Relaxed point defects in Cd3ZnTe4 (I-42m)

Each is one defect in a periodic cell, named by the atoms that it adds and removes. Nearby atoms may have rearranged, and its site needn't be the most stable one. Unless it was free, the lattice is the bulk crystal's, which may come from another functional.

One interstitial Ag atom (AgCd18Te24Zn6, charge -1), loosely relaxed in r2SCAN:
49
Lattice="3.2254 -9.6761 -6.4288 3.2254 9.6761 -6.4288 9.6761 -3.2254 6.4288" pbc="T T T"
Cd 6.438 -3.187 -9.713
Cd 6.462 3.218 -9.613
Te 7.944 -4.882 -8.042
Te 4.945 -1.513 -7.981
Te 8.045 1.538 -7.962
Te 4.92 4.919 -7.947
Te 11.302 -1.601 -7.815
Zn 6.231 -6.3 -6.601
Zn 6.463 0.034 -6.45
Zn 12.917 0.013 -6.375
Cd 9.585 -3.319 -6.308
Cd 3.343 -3.14 -6.279
Te 7.728 -7.785 -5.093
Te 11.349 -5.008 -4.852
Te 7.931 -1.514 -4.854
Te 14.475 -1.544 -4.886
Te 4.92 1.543 -4.896
Te 11.355 1.546 -4.855
Te 8.002 4.946 -4.866
Te 4.953 8.027 -4.897
Te 4.936 -4.891 -4.81
Ag 9.653 -9.689 -3.396
Cd 9.651 -6.68 -3.287
Cd 12.921 -3.261 -3.271
Cd 6.577 -9.632 -3.249
Cd 3.248 0.024 -3.177
Cd 9.641 0.01 -3.194
Cd 6.467 3.221 -3.207
Cd 12.896 3.237 -3.186
Cd 6.476 -3.217 -3.131
Te 1.574 1.734 -1.665
Te 8.226 -4.856 -1.618
Te 11.27 -1.696 -1.614
Te 4.796 -1.648 -1.486
Te 8.09 1.655 -1.493
Te 11.183 4.784 -1.544
Te 11.306 -8.077 -1.365
Zn 9.864 -3.386 -0.141
Cd 6.481 -6.401 0.002
Zn 3.247 -3.204 0
Cd 0.027 0.008 -0.037
Cd 12.882 0.007 0.012
Zn 9.66 3.215 -0.02
Cd 6.426 0.014 0.22
Te 8.313 -1.916 1.34
Te 11.164 1.679 1.538
Te 11.249 -4.766 1.597
Cd 9.475 -0.015 3.111
Cd 6.486 -3.105 3.188
